Relaxed structures: R-3m RbLaSe2(0001) on P63/mmc InSe(0001)

6 cells of RbLaSe2(0001) on 8 of InSe(0001), with [1-100] along [11-20]; the film is strained by +4.6% and +4.6% in the plane and −3.8% along its normal. The learned potential PET-MAD placed the film on the substrate, for up to three pairs of terminations. DFT then relaxed up to 6 Å on each side of the interface, with the rest of the substrate held and the rest of the film rigid, and the same atoms of each slab alone.

The interface (48 In, 18 La, 18 Rb and 84 Se atoms), relaxed in r2SCAN+rVV10:
168
Lattice="8.0513 0 0 0 13.9452 0 0 0 60.48" pbc="T T F"
Se 0.006 2.33 6.577
Se 4.032 2.33 6.577
Se 2.019 5.816 6.577
Se 6.045 5.816 6.577
Se 0.006 9.303 6.577
Se 4.032 9.303 6.577
Se 2.019 12.789 6.577
Se 6.045 12.789 6.577
In 2.019 1.17 7.846
In 6.044 1.17 7.846
In 0.006 4.656 7.846
In 4.032 4.656 7.846
In 2.019 8.142 7.846
In 6.044 8.142 7.846
In 0.006 11.629 7.846
In 4.032 11.629 7.846
In 2.013 1.162 10.644
In 6.038 1.162 10.644
In 0 4.648 10.644
In 4.026 4.648 10.644
In 2.013 8.135 10.644
In 6.038 8.135 10.644
In 0 11.621 10.644
In 4.026 11.621 10.644
Se 0 2.324 11.911
Se 4.026 2.324 11.911
Se 2.013 5.81 11.911
Se 6.038 5.81 11.911
Se 0 9.297 11.911
Se 4.026 9.297 11.911
Se 2.013 12.783 11.911
Se 6.038 12.783 11.911
Se 2.013 1.162 15.04
Se 6.038 1.162 15.04
Se 0 4.648 15.04
Se 4.026 4.648 15.04
Se 2.013 8.135 15.04
Se 6.038 8.135 15.04
Se 0 11.621 15.04
Se 4.026 11.621 15.04
In 0 2.324 16.308
In 4.026 2.324 16.308
In 2.013 5.81 16.308
In 6.038 5.81 16.308
In 0 9.297 16.308
In 4.026 9.297 16.308
In 2.013 12.783 16.308
In 6.038 12.783 16.308
In 0 2.324 19.099
In 4.026 2.324 19.099
In 2.013 5.81 19.099
In 6.038 5.81 19.099
In 0 9.297 19.099
In 4.026 9.297 19.099
In 2.013 12.783 19.099
In 6.038 12.783 19.099
Se 2.013 1.162 20.367
Se 6.038 1.162 20.367
Se 0 4.648 20.367
Se 4.026 4.648 20.367
Se 2.013 8.135 20.367
Se 6.038 8.135 20.367
Se 0 11.621 20.367
Se 4.026 11.621 20.367
Se 0 2.324 23.496
Se 4.026 2.324 23.496
Se 2.013 5.81 23.496
Se 6.038 5.81 23.496
Se 0 9.297 23.496
Se 4.026 9.297 23.496
Se 2.013 12.783 23.496
Se 6.038 12.783 23.496
In 2.012 1.163 24.745
In 4.031 4.646 24.746
In 8.045 4.645 24.749
In 2.013 8.141 24.736
In 6.04 1.161 24.771
In 6.04 8.134 24.768
In 4.028 11.622 24.759
In 8.049 11.622 24.763
In 2.014 1.183 27.525
In 4.081 4.64 27.52
In 7.991 4.621 27.527
In 2.01 8.199 27.502
In 6.049 1.133 27.574
In 6.055 8.104 27.568
In 4.059 11.627 27.55
In 8.026 11.621 27.558
Se 2.006 5.819 28.661
Se 0.013 2.319 28.842
Se 4.027 2.328 28.821
Se 0.01 9.296 28.842
Se 4.032 9.291 28.817
Se 2.019 12.786 28.803
Se 6.038 5.8 28.87
Se 6.041 12.774 28.875
Rb 2.211 1.078 31.843
Rb 2.208 10.379 31.833
Rb 2.259 5.712 32.002
Se 3.58 8.067 33.848
Se 3.572 12.695 33.816
Se 7.68 1.074 33.905
Se 3.583 3.375 33.857
Se 7.668 5.719 33.932
Se 7.68 10.369 33.902
La 4.993 1.063 35.309
La 4.996 5.722 35.332
La 4.991 10.378 35.305
La 0.905 3.385 35.423
La 0.906 8.057 35.417
La 0.911 12.693 35.401
Se 2.308 1.065 36.898
Se 6.267 3.392 36.888
Se 2.307 5.722 36.894
Se 6.267 8.052 36.884
Se 2.309 10.376 36.895
Se 6.271 12.692 36.877
Rb 7.644 1.072 39.147
Rb 3.618 3.396 39.147
Rb 7.644 5.72 39.147
Rb 3.618 8.045 39.147
Rb 7.644 10.369 39.147
Rb 3.618 12.693 39.147
Se 4.96 1.072 41.416
Se 0.934 3.396 41.416
Se 4.96 5.72 41.416
Se 0.934 8.045 41.416
Se 4.96 10.369 41.416
Se 0.934 12.693 41.416
La 2.278 1.072 42.94
La 6.304 3.396 42.94
La 2.278 5.721 42.94
La 6.304 8.045 42.94
La 2.278 10.369 42.94
La 6.304 12.693 42.94
Se 7.646 1.071 44.466
Se 3.62 3.396 44.466
Se 7.646 5.72 44.466
Se 3.62 8.044 44.466
Se 7.646 10.368 44.466
Se 3.62 12.692 44.466
Rb 4.96 1.072 46.735
Rb 0.934 3.396 46.735
Rb 4.96 5.72 46.735
Rb 0.934 8.045 46.735
Rb 4.96 10.369 46.735
Rb 0.934 12.693 46.735
Se 2.276 1.072 49.004
Se 6.302 3.396 49.004
Se 2.276 5.72 49.004
Se 6.302 8.045 49.004
Se 2.276 10.369 49.004
Se 6.302 12.693 49.004
La 3.654 3.395 50.48
La 3.654 8.044 50.48
La 3.654 12.692 50.48
La 7.604 1.071 50.557
La 7.604 5.719 50.557
La 7.604 10.368 50.557
Se 4.948 1.072 51.994
Se 4.948 5.72 51.994
Se 4.948 10.369 51.994
Se 0.958 3.395 52.056
Se 0.958 8.044 52.056
Se 0.958 12.692 52.056
Rb 2.313 1.067 53.965
Rb 2.313 5.715 53.965
Rb 2.313 10.364 53.965

The strained slab of R-3m RbLaSe2(0001) alone (18 La, 18 Rb and 36 Se atoms), relaxed in r2SCAN+rVV10:
72
Lattice="8.0513 0 0 0 13.9452 0 0 0 35.84" pbc="T T F"
Rb 2.228 1.073 6.905
Rb 2.231 5.72 6.907
Rb 2.227 10.373 6.905
Se 3.593 3.394 8.812
Se 3.589 8.048 8.812
Se 3.59 12.695 8.814
Se 7.677 1.07 8.893
Se 7.68 5.718 8.894
Se 7.676 10.368 8.895
La 5.004 1.069 10.31
La 5.005 5.717 10.312
La 5.004 10.364 10.308
La 0.914 3.393 10.409
La 0.916 8.045 10.408
La 0.91 12.693 10.41
Se 2.315 1.07 11.88
Se 6.28 3.391 11.868
Se 2.322 5.716 11.876
Se 6.281 8.039 11.866
Se 2.314 10.365 11.879
Se 6.278 12.687 11.867
Rb 7.654 1.066 14.118
Rb 3.629 3.39 14.118
Rb 7.654 5.715 14.118
Rb 3.629 8.039 14.118
Rb 7.654 10.363 14.118
Rb 3.629 12.687 14.118
Se 4.97 1.066 16.386
Se 0.945 3.39 16.386
Se 4.97 5.715 16.386
Se 0.945 8.039 16.386
Se 4.97 10.363 16.386
Se 0.945 12.687 16.386
La 2.288 1.066 17.911
La 6.314 3.39 17.911
La 2.288 5.715 17.911
La 6.314 8.039 17.911
La 2.288 10.363 17.911
La 6.314 12.687 17.911
Se 7.656 1.065 19.437
Se 3.63 3.39 19.437
Se 7.656 5.714 19.437
Se 3.63 8.038 19.437
Se 7.656 10.362 19.437
Se 3.63 12.687 19.437
Rb 4.971 1.066 21.706
Rb 0.945 3.39 21.706
Rb 4.971 5.715 21.706
Rb 0.945 8.039 21.706
Rb 4.971 10.363 21.706
Rb 0.945 12.687 21.706
Se 2.286 1.066 23.974
Se 6.312 3.39 23.974
Se 2.286 5.715 23.974
Se 6.312 8.039 23.974
Se 2.286 10.363 23.974
Se 6.312 12.687 23.974
La 7.614 1.065 25.528
La 3.664 3.389 25.451
La 7.614 5.713 25.528
La 3.664 8.038 25.451
La 7.614 10.362 25.528
La 3.664 12.686 25.451
Se 4.958 1.066 26.965
Se 0.968 3.389 27.027
Se 4.958 5.714 26.965
Se 0.968 8.038 27.027
Se 4.958 10.363 26.965
Se 0.968 12.686 27.027
Rb 2.323 1.061 28.935
Rb 2.323 5.709 28.935
Rb 2.323 10.358 28.935
